Relaxed crystal structures

Hf14ZrReO32 (P1), relaxed in r2SCAN:
{"group": "P1", "cell": {"a": 8.466, "b": 8.463, "c": 9.498, "alpha": 110.85, "beta": 108.05, "gamma": 104.75}, "sites": [["Hf", "1a", 0.1248, 0.1172, 0.284], ["Hf", "1a", 0.8744, 0.8829, 0.715], ["Hf", "1a", 0.1227, 0.6169, 0.7825], ["Hf", "1a", 0.8728, 0.3827, 0.2143], ["Hf", "1a", 0.1688, 0.4148, 0.0353], ["Hf", "1a", 0.8319, 0.5923, 0.9655], ["Hf", "1a", 0.1654, 0.9075, 0.5295], ["Hf", "1a", 0.8285, 0.0893, 0.4626], ["Hf", "1a", 0.3313, 0.0906, 0.9625], ["Hf", "1a", 0.6633, 0.9099, 0.033], ["Hf", "1a", 0.3315, 0.5903, 0.464], ["Hf", "1a", 0.6637, 0.4055, 0.5304], ["Hf", "1a", 0.3733, 0.3834, 0.7144], ["Hf", "1a", 0.6223, 0.618, 0.2834], ["Re", "1a", 0.3698, 0.882, 0.2083], ["Zr", "1a", 0.6233, 0.1169, 0.7814], ["O", "1a", 0.0877, 0.1314, 0.8924], ["O", "1a", 0.91, 0.8695, 0.1122], ["O", "1a", 0.0859, 0.6297, 0.3859], ["O", "1a", 0.9076, 0.3656, 0.6084], ["O", "1a", 0.1129, 0.6531, 0.0177], ["O", "1a", 0.8909, 0.3572, 0.9856], ["O", "1a", 0.1091, 0.1436, 0.5096], ["O", "1a", 0.8858, 0.8519, 0.4802], ["O", "1a", 0.1316, 0.3438, 0.2331], ["O", "1a", 0.8669, 0.6536, 0.764], ["O", "1a", 0.1291, 0.8449, 0.7307], ["O", "1a", 0.8659, 0.1544, 0.2639], ["O", "1a", 0.2459, 0.946, 0.3573], ["O", "1a", 0.758, 0.0498, 0.6384], ["O", "1a", 0.2374, 0.4461, 0.8569], ["O", "1a", 0.7531, 0.5498, 0.1364], ["O", "1a", 0.2616, 0.0428, 0.1389], ["O", "1a", 0.7421, 0.949, 0.8611], ["O", "1a", 0.2533, 0.5477, 0.6352], ["O", "1a", 0.7408, 0.4498, 0.3597], ["O", "1a", 0.3642, 0.1547, 0.7639], ["O", "1a", 0.6203, 0.8448, 0.2299], ["O", "1a", 0.3675, 0.6601, 0.2676], ["O", "1a", 0.6306, 0.3474, 0.7341], ["O", "1a", 0.3872, 0.3516, 0.4825], ["O", "1a", 0.609, 0.6466, 0.5142], ["O", "1a", 0.3833, 0.8482, 0.9776], ["O", "1a", 0.6088, 0.1472, 0.0143], ["O", "1a", 0.4083, 0.8672, 0.6114], ["O", "1a", 0.5841, 0.1269, 0.3857], ["O", "1a", 0.4094, 0.3687, 0.1122], ["O", "1a", 0.5863, 0.632, 0.8875]]}

PdHf14ZrO32 (P1), relaxed in r2SCAN:
{"group": "P1", "cell": {"a": 8.55, "b": 8.472, "c": 9.486, "alpha": 110.73, "beta": 108.04, "gamma": 105.52}, "sites": [["Hf", "1a", 0.1248, 0.1172, 0.284], ["Hf", "1a", 0.8798, 0.8785, 0.7199], ["Hf", "1a", 0.126, 0.6079, 0.7772], ["Hf", "1a", 0.88, 0.3801, 0.2126], ["Hf", "1a", 0.1763, 0.4103, 0.0342], ["Hf", "1a", 0.8338, 0.5875, 0.9613], ["Hf", "1a", 0.1696, 0.9031, 0.5351], ["Hf", "1a", 0.8317, 0.0777, 0.4603], ["Hf", "1a", 0.3427, 0.0892, 0.9654], ["Hf", "1a", 0.6696, 0.9044, 0.0375], ["Hf", "1a", 0.3406, 0.59, 0.4635], ["Hf", "1a", 0.6634, 0.3947, 0.5219], ["Hf", "1a", 0.3777, 0.3778, 0.7125], ["Hf", "1a", 0.6338, 0.6174, 0.2812], ["Pd", "1a", 0.3443, 0.88, 0.2032], ["Zr", "1a", 0.6306, 0.112, 0.7802], ["O", "1a", 0.0961, 0.1252, 0.8949], ["O", "1a", 0.9202, 0.8678, 0.1003], ["O", "1a", 0.0943, 0.6273, 0.3863], ["O", "1a", 0.9069, 0.359, 0.6], ["O", "1a", 0.1139, 0.6494, 0.016], ["O", "1a", 0.8982, 0.3519, 0.9824], ["O", "1a", 0.111, 0.1381, 0.5097], ["O", "1a", 0.8979, 0.8462, 0.4923], ["O", "1a", 0.1416, 0.3457, 0.2329], ["O", "1a", 0.8692, 0.6439, 0.7568], ["O", "1a", 0.1432, 0.8415, 0.7375], ["O", "1a", 0.8761, 0.155, 0.2634], ["O", "1a", 0.2444, 0.9524, 0.3638], ["O", "1a", 0.7656, 0.0443, 0.6391], ["O", "1a", 0.2361, 0.4387, 0.8512], ["O", "1a", 0.763, 0.5427, 0.1337], ["O", "1a", 0.2697, 0.0557, 0.1442], ["O", "1a", 0.7419, 0.9408, 0.8576], ["O", "1a", 0.2621, 0.547, 0.6356], ["O", "1a", 0.7438, 0.4412, 0.3543], ["O", "1a", 0.3703, 0.1521, 0.7654], ["O", "1a", 0.673, 0.8392, 0.2331], ["O", "1a", 0.3809, 0.6633, 0.2585], ["O", "1a", 0.6336, 0.3404, 0.7297], ["O", "1a", 0.391, 0.3485, 0.4833], ["O", "1a", 0.6116, 0.6386, 0.5084], ["O", "1a", 0.3932, 0.8451, 0.9922], ["O", "1a", 0.6142, 0.14, 0.0121], ["O", "1a", 0.4135, 0.8651, 0.6084], ["O", "1a", 0.5812, 0.1078, 0.3769], ["O", "1a", 0.4164, 0.3681, 0.1084], ["O", "1a", 0.5905, 0.6248, 0.8877]]}

Hf14ZrOsO32 (P1), relaxed in r2SCAN:
{"group": "P1", "cell": {"a": 8.449, "b": 8.473, "c": 9.499, "alpha": 110.87, "beta": 108.05, "gamma": 104.72}, "sites": [["Hf", "1a", 0.1248, 0.1172, 0.284], ["Hf", "1a", 0.8727, 0.8813, 0.7142], ["Hf", "1a", 0.1211, 0.6159, 0.7821], ["Hf", "1a", 0.8713, 0.382, 0.2141], ["Hf", "1a", 0.1674, 0.4133, 0.0351], ["Hf", "1a", 0.8307, 0.5919, 0.9657], ["Hf", "1a", 0.164, 0.9065, 0.5288], ["Hf", "1a", 0.8248, 0.0886, 0.4618], ["Hf", "1a", 0.3299, 0.0898, 0.9627], ["Hf", "1a", 0.6623, 0.9095, 0.0325], ["Hf", "1a", 0.3305, 0.5903, 0.4642], ["Hf", "1a", 0.6615, 0.4031, 0.5294], ["Hf", "1a", 0.372, 0.3826, 0.7144], ["Hf", "1a", 0.6205, 0.617, 0.2834], ["Os", "1a", 0.3669, 0.8787, 0.2057], ["Zr", "1a", 0.6221, 0.1165, 0.7811], ["O", "1a", 0.0862, 0.1295, 0.8931], ["O", "1a", 0.9093, 0.8692, 0.1124], ["O", "1a", 0.0846, 0.6294, 0.3851], ["O", "1a", 0.9067, 0.3646, 0.6081], ["O", "1a", 0.1128, 0.6517, 0.0185], ["O", "1a", 0.8891, 0.3561, 0.9852], ["O", "1a", 0.1083, 0.1417, 0.5084], ["O", "1a", 0.8834, 0.851, 0.4785], ["O", "1a", 0.1304, 0.3433, 0.2333], ["O", "1a", 0.8665, 0.6529, 0.7643], ["O", "1a", 0.128, 0.8441, 0.7298], ["O", "1a", 0.8641, 0.1533, 0.2633], ["O", "1a", 0.2468, 0.9449, 0.3561], ["O", "1a", 0.7577, 0.0495, 0.6391], ["O", "1a", 0.2351, 0.4445, 0.8561], ["O", "1a", 0.7518, 0.5496, 0.1363], ["O", "1a", 0.2667, 0.0486, 0.1433], ["O", "1a", 0.7404, 0.9476, 0.8603], ["O", "1a", 0.2521, 0.5477, 0.6355], ["O", "1a", 0.7398, 0.4498, 0.3597], ["O", "1a", 0.3626, 0.1536, 0.763], ["O", "1a", 0.614, 0.8432, 0.2271], ["O", "1a", 0.3666, 0.6572, 0.2667], ["O", "1a", 0.6296, 0.3472, 0.7346], ["O", "1a", 0.3859, 0.3518, 0.4833], ["O", "1a", 0.608, 0.6459, 0.5145], ["O", "1a", 0.3816, 0.8468, 0.9782], ["O", "1a", 0.6073, 0.146, 0.0139], ["O", "1a", 0.407, 0.8666, 0.6111], ["O", "1a", 0.5835, 0.1276, 0.3876], ["O", "1a", 0.4085, 0.3679, 0.1107], ["O", "1a", 0.5851, 0.6315, 0.8875]]}

Hf14ZrMoO32 (P1), relaxed in r2SCAN:
{"group": "P1", "cell": {"a": 8.469, "b": 8.48, "c": 9.491, "alpha": 110.89, "beta": 108.07, "gamma": 104.71}, "sites": [["Hf", "1a", 0.1248, 0.1172, 0.284], ["Hf", "1a", 0.8737, 0.8824, 0.715], ["Hf", "1a", 0.1226, 0.6169, 0.7832], ["Hf", "1a", 0.8726, 0.3827, 0.2149], ["Hf", "1a", 0.167, 0.4122, 0.0349], ["Hf", "1a", 0.8318, 0.5919, 0.9659], ["Hf", "1a", 0.1648, 0.9077, 0.5308], ["Hf", "1a", 0.8281, 0.0898, 0.463], ["Hf", "1a", 0.3312, 0.0907, 0.9642], ["Hf", "1a", 0.664, 0.9096, 0.0334], ["Hf", "1a", 0.3313, 0.5905, 0.4646], ["Hf", "1a", 0.6639, 0.4064, 0.5314], ["Hf", "1a", 0.3732, 0.3833, 0.7151], ["Hf", "1a", 0.6219, 0.6178, 0.2836], ["Mo", "1a", 0.3703, 0.8817, 0.21], ["Zr", "1a", 0.6228, 0.1169, 0.782], ["O", "1a", 0.0872, 0.1311, 0.8906], ["O", "1a", 0.91, 0.8689, 0.1131], ["O", "1a", 0.0862, 0.6308, 0.3854], ["O", "1a", 0.9084, 0.3664, 0.6104], ["O", "1a", 0.1115, 0.6502, 0.0169], ["O", "1a", 0.8897, 0.3559, 0.9856], ["O", "1a", 0.109, 0.144, 0.5111], ["O", "1a", 0.8859, 0.852, 0.481], ["O", "1a", 0.1307, 0.3442, 0.2338], ["O", "1a", 0.8672, 0.6542, 0.7647], ["O", "1a", 0.1294, 0.8449, 0.7318], ["O", "1a", 0.8659, 0.1544, 0.2643], ["O", "1a", 0.2464, 0.9477, 0.3587], ["O", "1a", 0.7563, 0.0488, 0.6376], ["O", "1a", 0.2395, 0.4483, 0.8594], ["O", "1a", 0.7522, 0.5488, 0.1361], ["O", "1a", 0.2612, 0.0479, 0.1405], ["O", "1a", 0.7428, 0.9498, 0.8619], ["O", "1a", 0.2528, 0.5477, 0.6358], ["O", "1a", 0.7422, 0.4516, 0.3615], ["O", "1a", 0.3643, 0.1546, 0.764], ["O", "1a", 0.6218, 0.8445, 0.2303], ["O", "1a", 0.367, 0.657, 0.2663], ["O", "1a", 0.6304, 0.3472, 0.7345], ["O", "1a", 0.3873, 0.3522, 0.4836], ["O", "1a", 0.6088, 0.6469, 0.5149], ["O", "1a", 0.3851, 0.8505, 0.9812], ["O", "1a", 0.6085, 0.1471, 0.0151], ["O", "1a", 0.4079, 0.8668, 0.6122], ["O", "1a", 0.5855, 0.1297, 0.3863], ["O", "1a", 0.4094, 0.3683, 0.1123], ["O", "1a", 0.5865, 0.6322, 0.8871]]}

Hf14ZrWO32 (P1), relaxed in r2SCAN:
{"group": "P1", "cell": {"a": 8.468, "b": 8.479, "c": 9.494, "alpha": 110.89, "beta": 108.05, "gamma": 104.73}, "sites": [["Hf", "1a", 0.1248, 0.1172, 0.284], ["Hf", "1a", 0.8741, 0.8823, 0.7151], ["Hf", "1a", 0.1227, 0.6167, 0.7827], ["Hf", "1a", 0.873, 0.3827, 0.2149], ["Hf", "1a", 0.1675, 0.4121, 0.0348], ["Hf", "1a", 0.8318, 0.5918, 0.9658], ["Hf", "1a", 0.1652, 0.9076, 0.5307], ["Hf", "1a", 0.8283, 0.0895, 0.4631], ["Hf", "1a", 0.3314, 0.0906, 0.9642], ["Hf", "1a", 0.6643, 0.9096, 0.0334], ["Hf", "1a", 0.3316, 0.5902, 0.4646], ["Hf", "1a", 0.6641, 0.4059, 0.5313], ["Hf", "1a", 0.3734, 0.3831, 0.715], ["Hf", "1a", 0.6225, 0.6177, 0.2837], ["W", "1a", 0.3707, 0.8805, 0.2096], ["Zr", "1a", 0.623, 0.1167, 0.7819], ["O", "1a", 0.0875, 0.1309, 0.8911], ["O", "1a", 0.9103, 0.8689, 0.1127], ["O", "1a", 0.0864, 0.6305, 0.3857], ["O", "1a", 0.9086, 0.3662, 0.61], ["O", "1a", 0.1126, 0.6515, 0.018], ["O", "1a", 0.8902, 0.3561, 0.9856], ["O", "1a", 0.1091, 0.1436, 0.5107], ["O", "1a", 0.8862, 0.8519, 0.4812], ["O", "1a", 0.131, 0.3439, 0.2338], ["O", "1a", 0.8675, 0.654, 0.7647], ["O", "1a", 0.1298, 0.8449, 0.7319], ["O", "1a", 0.8661, 0.1543, 0.2642], ["O", "1a", 0.2465, 0.9467, 0.3582], ["O", "1a", 0.757, 0.0491, 0.638], ["O", "1a", 0.2388, 0.4475, 0.8586], ["O", "1a", 0.7529, 0.549, 0.1364], ["O", "1a", 0.2619, 0.0472, 0.1407], ["O", "1a", 0.7428, 0.9494, 0.8617], ["O", "1a", 0.2531, 0.5476, 0.6357], ["O", "1a", 0.7424, 0.4515, 0.3613], ["O", "1a", 0.3644, 0.1545, 0.764], ["O", "1a", 0.6222, 0.8442, 0.2303], ["O", "1a", 0.3668, 0.657, 0.2666], ["O", "1a", 0.6306, 0.3472, 0.7345], ["O", "1a", 0.3875, 0.3519, 0.4835], ["O", "1a", 0.609, 0.6467, 0.5149], ["O", "1a", 0.3849, 0.8494, 0.9806], ["O", "1a", 0.6087, 0.1469, 0.0151], ["O", "1a", 0.4083, 0.8668, 0.6121], ["O", "1a", 0.5855, 0.1296, 0.3861], ["O", "1a", 0.4097, 0.3684, 0.1121], ["O", "1a", 0.5866, 0.6319, 0.8874]]}

Hf14ZrNbO32 (P1), relaxed in r2SCAN:
{"group": "P1", "cell": {"a": 8.494, "b": 8.472, "c": 9.499, "alpha": 110.9, "beta": 108, "gamma": 104.8}, "sites": [["Hf", "1a", 0.1248, 0.1172, 0.284], ["Hf", "1a", 0.8759, 0.8852, 0.7172], ["Hf", "1a", 0.1243, 0.6183, 0.7845], ["Hf", "1a", 0.8743, 0.3839, 0.2161], ["Hf", "1a", 0.1685, 0.4151, 0.0362], ["Hf", "1a", 0.833, 0.5926, 0.9668], ["Hf", "1a", 0.1661, 0.9089, 0.5327], ["Hf", "1a", 0.8336, 0.0915, 0.4656], ["Hf", "1a", 0.3324, 0.0927, 0.9649], ["Hf", "1a", 0.6654, 0.9104, 0.0345], ["Hf", "1a", 0.3323, 0.5908, 0.4654], ["Hf", "1a", 0.6665, 0.4106, 0.5341], ["Hf", "1a", 0.3746, 0.3847, 0.7161], ["Hf", "1a", 0.6239, 0.6191, 0.2846], ["Nb", "1a", 0.3756, 0.887, 0.215], ["Zr", "1a", 0.624, 0.1178, 0.7832], ["O", "1a", 0.0887, 0.134, 0.8909], ["O", "1a", 0.9104, 0.8701, 0.1121], ["O", "1a", 0.0871, 0.6307, 0.3892], ["O", "1a", 0.9097, 0.3687, 0.6106], ["O", "1a", 0.1099, 0.65, 0.015], ["O", "1a", 0.8912, 0.357, 0.9874], ["O", "1a", 0.1104, 0.1468, 0.5132], ["O", "1a", 0.8888, 0.8534, 0.4842], ["O", "1a", 0.1323, 0.3455, 0.2347], ["O", "1a", 0.8672, 0.6555, 0.7649], ["O", "1a", 0.1311, 0.8467, 0.7345], ["O", "1a", 0.8677, 0.1559, 0.2656], ["O", "1a", 0.2407, 0.9459, 0.3582], ["O", "1a", 0.7578, 0.0506, 0.6385], ["O", "1a", 0.2408, 0.4497, 0.86], ["O", "1a", 0.7556, 0.5512, 0.1387], ["O", "1a", 0.2566, 0.0454, 0.1369], ["O", "1a", 0.7433, 0.9508, 0.8626], ["O", "1a", 0.2561, 0.5499, 0.6381], ["O", "1a", 0.7406, 0.4498, 0.3607], ["O", "1a", 0.3658, 0.156, 0.7652], ["O", "1a", 0.6302, 0.8473, 0.2346], ["O", "1a", 0.3676, 0.6602, 0.2693], ["O", "1a", 0.632, 0.348, 0.735], ["O", "1a", 0.389, 0.3524, 0.4841], ["O", "1a", 0.6101, 0.6482, 0.5156], ["O", "1a", 0.387, 0.8531, 0.9831], ["O", "1a", 0.6096, 0.1483, 0.016], ["O", "1a", 0.4094, 0.8684, 0.6121], ["O", "1a", 0.5872, 0.129, 0.3872], ["O", "1a", 0.4104, 0.3709, 0.113], ["O", "1a", 0.5877, 0.6328, 0.889]]}

AgHf14ZrO32 (P1), relaxed in r2SCAN:
{"group": "P1", "cell": {"a": 8.538, "b": 8.534, "c": 9.488, "alpha": 111.01, "beta": 108.02, "gamma": 105.38}, "sites": [["Hf", "1a", 0.1248, 0.1172, 0.284], ["Hf", "1a", 0.8822, 0.876, 0.72], ["Hf", "1a", 0.1288, 0.6062, 0.7791], ["Hf", "1a", 0.8805, 0.3776, 0.2135], ["Hf", "1a", 0.1794, 0.4072, 0.0364], ["Hf", "1a", 0.8366, 0.5858, 0.9648], ["Hf", "1a", 0.1712, 0.8992, 0.535], ["Hf", "1a", 0.8339, 0.0752, 0.4609], ["Hf", "1a", 0.3437, 0.0881, 0.9624], ["Hf", "1a", 0.6722, 0.902, 0.0379], ["Hf", "1a", 0.343, 0.5871, 0.4632], ["Hf", "1a", 0.6687, 0.3988, 0.5284], ["Hf", "1a", 0.379, 0.376, 0.7133], ["Hf", "1a", 0.6339, 0.6143, 0.2839], ["Ag", "1a", 0.3534, 0.8827, 0.2061], ["Zr", "1a", 0.6331, 0.1106, 0.7808], ["O", "1a", 0.0974, 0.126, 0.8871], ["O", "1a", 0.9201, 0.8639, 0.1074], ["O", "1a", 0.0967, 0.6265, 0.384], ["O", "1a", 0.9089, 0.3561, 0.6046], ["O", "1a", 0.118, 0.6447, 0.0197], ["O", "1a", 0.8996, 0.3503, 0.9826], ["O", "1a", 0.1132, 0.1362, 0.5112], ["O", "1a", 0.8993, 0.8447, 0.491], ["O", "1a", 0.1365, 0.3403, 0.2327], ["O", "1a", 0.8754, 0.645, 0.7625], ["O", "1a", 0.1425, 0.8379, 0.7352], ["O", "1a", 0.8753, 0.1515, 0.2649], ["O", "1a", 0.2526, 0.9605, 0.3698], ["O", "1a", 0.762, 0.0373, 0.6354], ["O", "1a", 0.2426, 0.4418, 0.8558], ["O", "1a", 0.7632, 0.5397, 0.1347], ["O", "1a", 0.2539, 0.0612, 0.1321], ["O", "1a", 0.7504, 0.944, 0.8632], ["O", "1a", 0.259, 0.5405, 0.634], ["O", "1a", 0.749, 0.443, 0.3593], ["O", "1a", 0.3728, 0.1492, 0.7636], ["O", "1a", 0.6651, 0.8353, 0.2336], ["O", "1a", 0.3814, 0.6417, 0.2665], ["O", "1a", 0.6359, 0.3396, 0.7316], ["O", "1a", 0.3933, 0.348, 0.4834], ["O", "1a", 0.6189, 0.6389, 0.5164], ["O", "1a", 0.3937, 0.8469, 0.9894], ["O", "1a", 0.6169, 0.1382, 0.0127], ["O", "1a", 0.4155, 0.8611, 0.6125], ["O", "1a", 0.589, 0.1152, 0.3777], ["O", "1a", 0.4211, 0.364, 0.1041], ["O", "1a", 0.5931, 0.6242, 0.8865]]}

AgHf14ZrO32 (P1), relaxed in PBE0:
{"group": "P1", "cell": {"a": 8.539, "b": 8.536, "c": 9.5, "alpha": 110.93, "beta": 108.06, "gamma": 105.52}, "sites": [["Hf", "1a", 0.1248, 0.1172, 0.284], ["Hf", "1a", 0.8835, 0.8751, 0.7178], ["Hf", "1a", 0.1303, 0.6055, 0.777], ["Hf", "1a", 0.8812, 0.3771, 0.2108], ["Hf", "1a", 0.1821, 0.4064, 0.0355], ["Hf", "1a", 0.839, 0.586, 0.9633], ["Hf", "1a", 0.1725, 0.8977, 0.5308], ["Hf", "1a", 0.8342, 0.0745, 0.4584], ["Hf", "1a", 0.3462, 0.0881, 0.9568], ["Hf", "1a", 0.6736, 0.9008, 0.0354], ["Hf", "1a", 0.345, 0.587, 0.461], ["Hf", "1a", 0.6697, 0.3973, 0.526], ["Hf", "1a", 0.3798, 0.3763, 0.712], ["Hf", "1a", 0.6353, 0.6129, 0.2818], ["Ag", "1a", 0.3534, 0.8845, 0.2022], ["Zr", "1a", 0.6359, 0.1097, 0.778], ["O", "1a", 0.0996, 0.1245, 0.8874], ["O", "1a", 0.9212, 0.8649, 0.1036], ["O", "1a", 0.0985, 0.6247, 0.3838], ["O", "1a", 0.9092, 0.3559, 0.6007], ["O", "1a", 0.1227, 0.6484, 0.0197], ["O", "1a", 0.9019, 0.3512, 0.9811], ["O", "1a", 0.1134, 0.135, 0.5087], ["O", "1a", 0.9005, 0.8447, 0.4896], ["O", "1a", 0.1367, 0.3388, 0.2314], ["O", "1a", 0.8775, 0.6438, 0.7604], ["O", "1a", 0.1442, 0.8377, 0.7326], ["O", "1a", 0.875, 0.1498, 0.2623], ["O", "1a", 0.2507, 0.9556, 0.3621], ["O", "1a", 0.7657, 0.0385, 0.635], ["O", "1a", 0.2414, 0.4407, 0.8529], ["O", "1a", 0.7685, 0.542, 0.1351], ["O", "1a", 0.2561, 0.0657, 0.1307], ["O", "1a", 0.749, 0.9416, 0.8586], ["O", "1a", 0.2634, 0.5424, 0.6349], ["O", "1a", 0.7469, 0.4395, 0.3545], ["O", "1a", 0.3737, 0.147, 0.7593], ["O", "1a", 0.6667, 0.8348, 0.2319], ["O", "1a", 0.383, 0.6357, 0.265], ["O", "1a", 0.6378, 0.3395, 0.7305], ["O", "1a", 0.3939, 0.3475, 0.4825], ["O", "1a", 0.6216, 0.6371, 0.5147], ["O", "1a", 0.3958, 0.851, 0.9912], ["O", "1a", 0.6193, 0.1373, 0.008], ["O", "1a", 0.4175, 0.8622, 0.6084], ["O", "1a", 0.5857, 0.1117, 0.3741], ["O", "1a", 0.4235, 0.3631, 0.097], ["O", "1a", 0.595, 0.6229, 0.8865]]}

Hf14ZrTaO32 (P1), relaxed in r2SCAN:
{"group": "P1", "cell": {"a": 8.491, "b": 8.466, "c": 9.505, "alpha": 110.94, "beta": 107.98, "gamma": 104.81}, "sites": [["Hf", "1a", 0.1248, 0.1172, 0.284], ["Hf", "1a", 0.8762, 0.8855, 0.7178], ["Hf", "1a", 0.1237, 0.6181, 0.7843], ["Hf", "1a", 0.8743, 0.3839, 0.2163], ["Hf", "1a", 0.1695, 0.4169, 0.0371], ["Hf", "1a", 0.8324, 0.5925, 0.9668], ["Hf", "1a", 0.1665, 0.909, 0.5327], ["Hf", "1a", 0.8332, 0.0911, 0.4657], ["Hf", "1a", 0.3321, 0.0933, 0.9655], ["Hf", "1a", 0.6656, 0.9107, 0.0345], ["Hf", "1a", 0.3323, 0.5906, 0.4658], ["Hf", "1a", 0.6658, 0.4096, 0.5335], ["Hf", "1a", 0.374, 0.3845, 0.7161], ["Hf", "1a", 0.6245, 0.6197, 0.2855], ["Ta", "1a", 0.3741, 0.8839, 0.2132], ["Zr", "1a", 0.6239, 0.118, 0.7834], ["O", "1a", 0.0888, 0.1347, 0.8921], ["O", "1a", 0.91, 0.8702, 0.1119], ["O", "1a", 0.0868, 0.6303, 0.3901], ["O", "1a", 0.9089, 0.3684, 0.6098], ["O", "1a", 0.1111, 0.6532, 0.0173], ["O", "1a", 0.8917, 0.3581, 0.9878], ["O", "1a", 0.1102, 0.146, 0.5125], ["O", "1a", 0.8889, 0.8534, 0.4847], ["O", "1a", 0.1323, 0.3453, 0.2348], ["O", "1a", 0.867, 0.6551, 0.765], ["O", "1a", 0.1314, 0.8471, 0.735], ["O", "1a", 0.8674, 0.1558, 0.2657], ["O", "1a", 0.2402, 0.9434, 0.3565], ["O", "1a", 0.7583, 0.051, 0.6393], ["O", "1a", 0.2387, 0.4486, 0.8587], ["O", "1a", 0.7559, 0.5518, 0.1395], ["O", "1a", 0.2574, 0.0449, 0.1377], ["O", "1a", 0.7431, 0.9507, 0.8627], ["O", "1a", 0.2562, 0.5504, 0.6387], ["O", "1a", 0.7399, 0.4492, 0.3602], ["O", "1a", 0.3656, 0.1566, 0.7658], ["O", "1a", 0.6294, 0.8472, 0.2347], ["O", "1a", 0.3676, 0.6633, 0.2729], ["O", "1a", 0.6317, 0.3478, 0.7348], ["O", "1a", 0.3885, 0.3518, 0.4841], ["O", "1a", 0.6102, 0.6479, 0.5161], ["O", "1a", 0.387, 0.8531, 0.9844], ["O", "1a", 0.6093, 0.1482, 0.0158], ["O", "1a", 0.4093, 0.8688, 0.6128], ["O", "1a", 0.5853, 0.1269, 0.386], ["O", "1a", 0.4104, 0.3724, 0.1135], ["O", "1a", 0.5873, 0.6326, 0.8897]]}
